Relaxed structures: Fd-3m ZnAl2O4(111) on R-3 La4Ti3O12(0001)

2 cells of ZnAl2O4(111) on 2 of La4Ti3O12(0001), with [1-10] along [1-210]; the film is strained by −2.6% and −2.6% in the plane and +1.5% along its normal. The learned potential PET-MAD placed the film on the substrate, for up to three pairs of terminations. DFT then relaxed up to 6 Å on each side of the interface, with the rest of the substrate held and the rest of the film rigid, and the same atoms of each slab alone.

The interface (32 Al, 24 La, 136 O, 18 Ti and 16 Zn atoms), relaxed in r2SCAN+rVV10:
226
Lattice="5.5496 0 0 0 9.6121 0 0 0 57.6" pbc="T T F"
O 3.93 0.423 6.911
O 1.173 1.196 6.912
La 0 3.211 6.881
O 3.224 3.193 6.911
O 1.155 5.229 6.911
O 3.948 6.003 6.912
O 0.45 7.999 6.911
La 2.775 8.017 6.881
Ti 2.774 1.603 7.691
Ti 5.548 6.41 7.691
La 5.548 0.001 8.819
La 2.773 4.807 8.819
O 4.364 2.112 9.031
O 1.534 2.727 9.024
O 5.191 4.768 9.022
O 1.59 6.918 9.031
O 4.309 7.533 9.024
O 2.417 9.574 9.022
Ti 0 3.204 10.162
Ti 2.775 8.01 10.162
O 0.339 1.615 11.216
O 4.009 3.713 11.219
O 1.22 4.294 11.208
O 3.114 6.421 11.216
O 1.234 8.519 11.219
O 3.995 9.1 11.208
La 2.775 1.602 11.315
La 0 6.408 11.315
Ti 0 0 12.499
Ti 2.775 4.806 12.499
O 1.602 0.502 13.314
O 4.314 1.136 13.314
O 2.409 3.168 13.314
O 4.377 5.308 13.314
O 1.539 5.942 13.314
O 5.183 7.974 13.314
La 0 3.204 13.616
La 2.775 8.01 13.616
La 2.775 1.602 15.315
La 0 6.408 15.315
O 0.366 1.638 15.617
O 4.01 3.67 15.617
O 1.173 4.304 15.617
O 3.141 6.444 15.617
O 1.236 8.476 15.617
O 3.948 9.11 15.617
Ti 0 0 16.433
Ti 2.775 4.806 16.433
La 0 3.204 17.616
La 2.775 8.01 17.616
O 1.549 0.525 17.733
O 4.321 1.079 17.733
O 2.454 3.202 17.733
O 4.324 5.331 17.733
O 1.546 5.885 17.733
O 5.229 8.008 17.733
Ti 2.775 1.602 18.813
Ti 0 6.408 18.813
O 3.095 0.002 19.892
O 1.229 2.125 19.892
O 4.001 2.679 19.892
O 0.32 4.808 19.892
O 4.004 6.931 19.892
O 1.226 7.486 19.892
La 0 0 20.009
La 2.775 4.806 20.009
Ti 0 3.204 21.193
Ti 2.775 8.01 21.193
O 5.183 1.566 22.008
O 1.602 3.706 22.008
O 4.314 4.34 22.008
O 2.409 6.372 22.008
O 4.377 8.512 22.008
O 1.539 9.146 22.008
La 2.775 1.602 22.31
La 0 6.408 22.31
La 0 0 24.009
La 2.775 4.806 24.009
O 3.141 0.036 24.311
O 1.236 2.068 24.311
O 3.948 2.702 24.311
O 0.366 4.842 24.311
O 4.01 6.874 24.311
O 1.173 7.508 24.311
Ti 0 3.204 25.126
Ti 2.775 8.01 25.126
La 2.782 1.598 26.32
La 5.545 6.417 26.288
O 1.546 3.731 26.438
O 4.298 4.278 26.399
O 2.445 6.412 26.43
O 4.325 8.568 26.415
O 1.547 9.099 26.423
O 5.248 1.638 26.457
Ti 5.548 0.018 27.526
Ti 2.791 4.796 27.499
O 4.04 5.89 28.471
O 0.3 8.03 28.534
O 4.015 0.539 28.58
O 1.3 1.098 28.588
O 3.129 3.189 28.584
O 1.221 5.319 28.57
La 0.041 3.164 28.7
La 2.768 8.06 28.68
Ti 5.518 6.32 29.734
Ti 2.814 1.704 29.911
O 1.379 7.105 30.649
O 4.209 7.383 30.586
O 4.571 2.018 30.713
O 2.456 0.121 30.768
O 1.565 2.775 30.837
O 5.199 4.855 30.826
La 0.057 9.113 31.144
La 2.817 5.391 31.477
Al 0.165 2.441 32.055
Zn 2.855 0.542 32.699
Zn 0.042 5.444 32.736
O 1.258 1.449 33.2
O 4.412 1.46 33.248
O 0.075 3.644 33.347
O 2.841 3.789 33.44
O 1.586 6.168 33.386
O 4.057 6.183 33.388
O 2.834 8.469 33.428
O 0.057 8.566 33.391
Al 0.053 0.55 34.427
Al 1.476 2.97 34.435
Al 4.209 2.961 34.418
Al 1.476 7.761 34.375
Al 4.186 7.762 34.381
Al 2.836 5.359 34.528
O 0.073 2.155 35.361
O 2.829 6.956 35.426
O 2.84 2.29 35.512
O 0.059 7.137 35.509
O 1.285 9.29 35.531
O 4.383 9.286 35.538
O 1.595 4.444 35.589
O 4.087 4.44 35.584
Zn 2.834 0.511 36.257
Zn 0.064 5.385 36.26
Al 2.843 3.726 36.81
Al 0.063 8.545 36.774
Zn 0.067 2.128 37.305
Zn 2.841 6.941 37.336
O 0.057 0.36 38.032
O 1.594 3.025 38.032
O 4.086 3.014 38.037
O 2.832 5.166 38.032
O 1.311 7.82 38.037
O 4.369 7.831 38.032
O 2.833 0.533 38.187
O 0.059 5.34 38.187
Al 2.836 2.133 39.152
Al 1.449 4.536 39.15
Al 4.224 4.537 39.152
Al 0.062 6.939 39.152
Al 1.449 9.344 39.152
Al 4.224 9.342 39.15
O 2.839 3.734 40.115
O 0.065 8.54 40.115
O 4.078 1.242 40.27
O 1.588 1.253 40.268
O 0.067 3.906 40.27
O 1.303 6.048 40.27
O 4.363 6.059 40.268
O 2.842 8.713 40.27
Zn 0.057 2.136 40.982
Zn 2.832 6.942 40.982
Al 2.838 0.531 41.513
Al 0.063 5.337 41.513
Zn 2.841 3.733 42.043
Zn 0.066 8.54 42.043
O 2.832 1.962 42.755
O 1.311 4.616 42.76
O 4.369 4.627 42.755
O 0.057 6.768 42.755
O 1.594 9.433 42.755
O 4.086 9.422 42.76
O 0.059 2.135 42.909
O 2.833 6.942 42.909
Al 1.449 1.332 43.873
Al 4.224 1.333 43.875
Al 0.062 3.735 43.875
Al 1.449 6.139 43.875
Al 4.224 6.138 43.873
Al 2.836 8.541 43.875
O 2.839 0.53 44.838
O 0.065 5.336 44.838
O 0.067 0.702 44.993
O 1.303 2.844 44.992
O 4.363 2.855 44.991
O 2.842 5.508 44.993
O 1.588 7.661 44.991
O 4.078 7.65 44.992
Zn 2.831 3.743 45.753
Zn 0.056 8.541 45.759
Al 0.059 2.116 46.234
Al 2.833 6.958 46.254
Zn 0.057 5.381 46.745
Zn 2.832 0.491 46.781
O 1.311 1.438 47.448
O 4.354 1.438 47.446
O 0.058 3.605 47.475
O 1.591 6.197 47.456
O 4.074 6.2 47.459
O 2.833 8.353 47.468
O 0.058 8.557 47.642
O 2.831 3.737 47.738
Al 1.39 2.88 48.578
Al 4.273 2.88 48.577
Al 2.832 5.43 48.568
Al 0.058 0.517 48.705
Al 1.448 7.774 48.697
Al 4.216 7.774 48.697
O 0.055 2.166 49.558
O 2.832 6.911 49.568
O 0.058 7.098 49.624
O 4.342 9.302 49.65
O 1.321 9.3 49.653
O 2.831 2.254 49.815
O 1.569 4.434 49.836
O 4.094 4.433 49.833
Zn 2.831 0.399 50.242
Zn 0.055 5.439 50.161
Al 2.833 3.701 50.745

The strained slab of Fd-3m ZnAl2O4(111) alone (32 Al, 64 O and 16 Zn atoms), relaxed in r2SCAN+rVV10:
112
Lattice="5.5496 0 0 0 9.6121 0 0 0 32" pbc="T T F"
Al 0.068 2.173 6.818
Zn 2.843 0.415 7.327
Zn 0.069 5.492 7.26
O 1.345 1.44 7.669
O 4.341 1.44 7.669
O 0.069 3.633 7.693
O 2.844 3.709 7.947
O 1.581 6.181 7.856
O 4.106 6.181 7.857
O 2.843 8.374 7.867
O 0.069 8.58 7.931
Al 2.843 5.353 8.832
Al 1.456 7.721 8.824
Al 4.23 7.721 8.824
Al 1.515 2.995 8.941
Al 4.172 2.995 8.942
Al 0.069 0.439 8.953
O 0.069 2.135 9.758
O 2.843 6.93 9.87
O 2.843 2.269 10.03
O 0.068 7.133 10.032
O 1.312 9.283 10.045
O 4.374 9.283 10.043
O 1.591 4.44 10.055
O 4.095 4.439 10.058
Zn 0.069 5.386 10.748
Zn 2.844 0.493 10.779
Al 2.843 3.757 11.294
Al 0.068 8.525 11.272
Zn 0.069 2.131 11.781
Zn 2.844 6.945 11.772
O 0.059 0.364 12.519
O 1.596 3.029 12.519
O 4.088 3.019 12.524
O 2.834 5.171 12.519
O 1.313 7.825 12.524
O 4.371 7.835 12.519
O 2.836 0.538 12.673
O 0.061 5.344 12.673
Al 2.839 2.138 13.639
Al 1.451 4.54 13.637
Al 4.226 4.542 13.639
Al 0.064 6.944 13.639
Al 1.451 9.348 13.639
Al 4.226 9.347 13.637
O 2.842 3.738 14.602
O 0.067 8.544 14.602
O 4.08 1.246 14.756
O 1.591 1.257 14.754
O 0.069 3.911 14.757
O 1.306 6.053 14.756
O 4.365 6.063 14.754
O 2.844 8.717 14.757
Zn 0.06 2.14 15.469
Zn 2.834 6.946 15.469
Al 2.84 0.535 16
Al 0.065 5.341 16
Zn 2.843 3.738 16.53
Zn 0.068 8.544 16.53
O 2.834 1.966 17.241
O 1.313 4.621 17.247
O 4.371 4.631 17.242
O 0.059 6.773 17.241
O 1.596 9.437 17.242
O 4.088 9.427 17.247
O 0.061 2.14 17.396
O 2.836 6.946 17.396
Al 1.451 1.336 18.36
Al 4.226 1.338 18.362
Al 0.064 3.739 18.361
Al 1.451 6.144 18.362
Al 4.226 6.143 18.36
Al 2.839 8.546 18.361
O 2.842 0.534 19.325
O 0.067 5.34 19.325
O 0.069 0.707 19.48
O 1.306 2.849 19.479
O 4.365 2.859 19.477
O 2.844 5.513 19.48
O 1.591 7.665 19.477
O 4.08 7.655 19.479
Zn 2.833 3.747 20.24
Zn 0.058 8.545 20.246
Al 0.061 2.12 20.721
Al 2.836 6.962 20.741
Zn 0.059 5.385 21.231
Zn 2.834 0.495 21.268
O 1.313 1.443 21.935
O 4.356 1.443 21.933
O 1.593 6.202 21.943
O 4.076 6.204 21.946
O 0.06 3.609 21.962
O 2.835 8.358 21.955
O 0.061 8.562 22.129
O 2.833 3.741 22.225
Al 1.392 2.884 23.065
Al 4.275 2.884 23.064
Al 2.834 5.434 23.055
Al 0.06 0.521 23.192
Al 1.451 7.778 23.183
Al 4.219 7.778 23.183
O 0.057 2.171 24.045
O 2.834 6.915 24.054
O 0.06 7.102 24.111
O 1.323 9.304 24.14
O 4.344 9.307 24.137
O 2.834 2.259 24.302
O 1.571 4.439 24.323
O 4.096 4.438 24.32
Zn 0.057 5.443 24.648
Zn 2.833 0.403 24.729
Al 2.835 3.705 25.231
